Relaxed structures: Cmcm KCuO2(110) on P63/mmc MoTe2(0001)

2 cells of KCuO2(110) on 6 of MoTe2(0001), with [1-10] along [1-100]; the film is strained by −0.7% and −1.6% in the plane and +1.5% along its normal. The learned potential PET-MAD placed the film on the substrate, for up to three pairs of terminations. DFT then relaxed up to 6 Å on each side of the interface, with the rest of the substrate held and the rest of the film rigid, and the same atoms of each slab alone.

The interface (24 Cu, 24 K, 24 Mo, 48 O and 48 Te atoms), relaxed in r2SCAN+rVV10:
168
Lattice="0 6.1415 0 -10.6375 0 0 0 0 64" pbc="T T F"
Te -8.87 1.024 6.625
Te -5.324 1.024 6.625
Te -1.778 1.024 6.625
Te -7.097 4.094 6.625
Te -3.551 4.094 6.625
Te -0.005 4.094 6.625
Mo -7.099 2.048 8.415
Mo -3.553 2.048 8.415
Mo -0.007 2.048 8.415
Mo -8.871 5.119 8.415
Mo -5.326 5.119 8.415
Mo -1.78 5.119 8.415
Te -8.87 1.024 10.209
Te -5.325 1.024 10.209
Te -1.779 1.024 10.209
Te -7.098 4.094 10.209
Te -3.552 4.094 10.209
Te -0.006 4.094 10.209
Te -7.092 2.047 13.687
Te -3.546 2.047 13.687
Te 0 2.047 13.687
Te -8.865 5.118 13.687
Te -5.319 5.118 13.687
Te -1.773 5.118 13.687
Mo -8.865 1.024 15.482
Mo -5.319 1.024 15.482
Mo -1.773 1.024 15.482
Mo -7.092 4.094 15.482
Mo -3.546 4.094 15.482
Mo 0 4.094 15.482
Te -7.092 2.047 17.277
Te -3.546 2.047 17.277
Te 0 2.047 17.277
Te -8.865 5.118 17.277
Te -5.319 5.118 17.277
Te -1.773 5.118 17.277
Te -8.865 1.024 20.806
Te -5.319 1.024 20.806
Te -1.773 1.024 20.806
Te -7.092 4.094 20.806
Te -3.546 4.094 20.806
Te 0 4.094 20.806
Mo -7.092 2.047 22.602
Mo -3.546 2.047 22.602
Mo 0 2.047 22.602
Mo -8.865 5.118 22.602
Mo -5.319 5.118 22.602
Mo -1.773 5.118 22.602
Te -8.865 1.024 24.397
Te -5.319 1.024 24.397
Te -1.773 1.024 24.397
Te -7.092 4.094 24.397
Te -3.546 4.094 24.397
Te 0 4.094 24.397
Te -10.624 2.052 27.89
Te -7.072 2.059 27.89
Te -3.519 2.053 27.89
Te -8.851 5.122 27.882
Te -5.292 5.122 27.883
Te -1.752 5.119 27.909
Mo -8.855 1.023 29.674
Mo -5.287 1.024 29.675
Mo -1.753 1.035 29.693
Mo -10.603 4.09 29.694
Mo -7.072 4.122 29.678
Mo -3.538 4.09 29.694
Te -7.072 2.073 31.433
Te -10.603 2.049 31.489
Te -3.539 2.049 31.491
Te -8.84 5.13 31.489
Te -5.301 5.13 31.488
Te -1.752 5.104 31.469
K -7.033 0.757 34.536
K -1.726 0.811 34.456
O -8.389 2.805 35.167
O -5.686 2.803 35.178
O -3.064 2.818 35.172
O -0.374 2.822 35.156
Cu -7.038 3.938 35.549
Cu -9.697 3.997 35.517
Cu -4.378 3.995 35.529
Cu -1.719 3.967 35.517
O -8.349 5.124 35.95
O -3.034 5.152 35.907
O -0.403 5.155 35.893
O -5.727 5.122 35.959
K -9.706 1.083 36.816
K -4.371 1.078 36.824
K -7.042 5.257 38.415
K -1.72 5.256 38.395
O -8.392 1.223 39.237
O -5.688 1.224 39.237
O -3.072 1.222 39.239
O -0.37 1.224 39.234
Cu -7.04 2.343 39.669
Cu -1.721 2.343 39.669
Cu -9.699 2.394 39.682
Cu -4.38 2.394 39.682
O -8.348 3.519 40.121
O -5.731 3.52 40.116
O -3.03 3.519 40.121
O -0.412 3.52 40.116
K -9.699 5.628 40.918
K -4.38 5.628 40.918
K -7.04 3.763 42.524
K -1.721 3.763 42.524
O -8.39 5.872 43.326
O -5.69 5.873 43.321
O -3.071 5.872 43.326
O -0.371 5.873 43.321
Cu -9.699 0.908 43.773
Cu -7.04 0.856 43.76
Cu -4.38 0.908 43.773
Cu -1.721 0.856 43.76
O -8.348 2.032 44.212
O -5.731 2.033 44.207
O -3.03 2.032 44.212
O -0.412 2.033 44.207
K -9.699 4.142 45.009
K -4.38 4.142 45.009
K -7.04 2.276 46.616
K -1.721 2.276 46.616
O -8.39 4.386 47.417
O -5.69 4.387 47.413
O -3.071 4.386 47.417
O -0.371 4.387 47.413
Cu -7.04 5.511 47.852
Cu -1.721 5.511 47.852
Cu -9.699 5.563 47.864
Cu -4.38 5.563 47.864
O -8.348 0.545 48.303
O -5.731 0.546 48.298
O -3.03 0.545 48.303
O -0.412 0.546 48.298
K -9.699 2.655 49.1
K -4.38 2.655 49.1
K -7.04 0.79 50.707
K -1.721 0.79 50.707
O -8.39 2.899 51.508
O -5.69 2.9 51.504
O -3.071 2.899 51.508
O -0.371 2.9 51.504
Cu -7.04 4.024 51.943
Cu -1.721 4.024 51.943
Cu -9.699 4.076 51.956
Cu -4.38 4.076 51.956
O -8.348 5.2 52.395
O -5.731 5.201 52.39
O -3.03 5.2 52.395
O -0.412 5.201 52.39
K -9.699 1.15 53.267
K -4.38 1.15 53.267
K -7.039 5.23 54.819
K -1.72 5.23 54.819
O -8.379 1.12 55.858
O -5.694 1.121 55.851
O -3.06 1.12 55.858
O -0.376 1.121 55.851
Cu -9.695 2.328 56.159
Cu -7.035 2.295 56.169
Cu -4.376 2.328 56.159
Cu -1.717 2.295 56.169
O -8.35 3.499 56.43
O -5.72 3.5 56.424
O -3.032 3.499 56.43
O -0.401 3.5 56.424
K -9.697 5.476 57.339
K -4.379 5.476 57.339

The strained slab of Cmcm KCuO2(110) alone (24 Cu, 24 K and 48 O atoms), relaxed in r2SCAN+rVV10:
96
Lattice="0 6.1415 0 -10.6375 0 0 0 0 38.4" pbc="T T F"
K -7.039 0.886 7.702
K -1.718 0.886 7.701
O -8.381 2.86 8.584
O -5.693 2.861 8.578
O -3.062 2.861 8.58
O -0.374 2.86 8.581
Cu -7.037 4.026 8.873
Cu -1.718 4.026 8.872
Cu -9.696 4.061 8.87
Cu -4.377 4.062 8.866
O -8.349 5.232 9.195
O -5.724 5.233 9.189
O -3.03 5.233 9.191
O -0.406 5.233 9.191
K -9.697 1.123 10.181
K -4.378 1.124 10.179
K -7.039 5.223 11.751
K -1.721 5.223 11.75
O -8.392 1.169 12.625
O -5.688 1.17 12.622
O -3.073 1.169 12.625
O -0.37 1.17 12.622
Cu -9.7 2.338 13.072
Cu -7.04 2.286 13.059
Cu -4.381 2.338 13.072
Cu -1.722 2.286 13.059
O -8.349 3.462 13.511
O -5.732 3.463 13.506
O -3.03 3.462 13.511
O -0.413 3.463 13.506
K -9.7 5.572 14.308
K -4.381 5.572 14.308
K -7.04 3.706 15.915
K -1.721 3.706 15.915
O -8.39 5.815 16.716
O -5.69 5.816 16.712
O -3.072 5.815 16.716
O -0.372 5.816 16.712
Cu -7.04 0.799 17.151
Cu -1.722 0.799 17.151
Cu -9.7 0.851 17.163
Cu -4.381 0.851 17.163
O -8.349 1.975 17.603
O -5.732 1.976 17.597
O -3.03 1.975 17.603
O -0.413 1.976 17.597
K -9.7 4.085 18.399
K -4.381 4.085 18.399
K -7.04 2.22 20.006
K -1.721 2.22 20.006
O -8.39 4.329 20.807
O -5.69 4.33 20.803
O -3.072 4.329 20.807
O -0.372 4.33 20.803
Cu -7.04 5.454 21.242
Cu -1.722 5.454 21.242
Cu -9.7 5.506 21.255
Cu -4.381 5.506 21.255
O -8.349 0.489 21.694
O -5.732 0.49 21.689
O -3.03 0.489 21.694
O -0.413 0.49 21.689
K -9.7 2.598 22.491
K -4.381 2.598 22.491
K -7.04 0.733 24.097
K -1.721 0.733 24.097
O -8.39 2.842 24.899
O -5.69 2.843 24.894
O -3.072 2.842 24.899
O -0.372 2.843 24.894
Cu -9.7 4.019 25.346
Cu -7.04 3.968 25.333
Cu -4.381 4.019 25.346
Cu -1.722 3.968 25.333
O -8.349 5.144 25.785
O -5.732 5.145 25.78
O -3.03 5.144 25.785
O -0.413 5.145 25.78
K -9.699 1.093 26.657
K -4.38 1.093 26.657
K -7.039 5.173 28.209
K -1.72 5.173 28.209
O -8.379 1.063 29.248
O -5.695 1.065 29.241
O -3.06 1.063 29.248
O -0.376 1.065 29.241
Cu -9.695 2.271 29.549
Cu -4.376 2.271 29.549
Cu -7.036 2.238 29.559
Cu -1.717 2.238 29.559
O -8.351 3.443 29.82
O -5.721 3.443 29.814
O -3.032 3.443 29.82
O -0.402 3.443 29.814
K -9.698 5.42 30.729
K -4.379 5.42 30.729
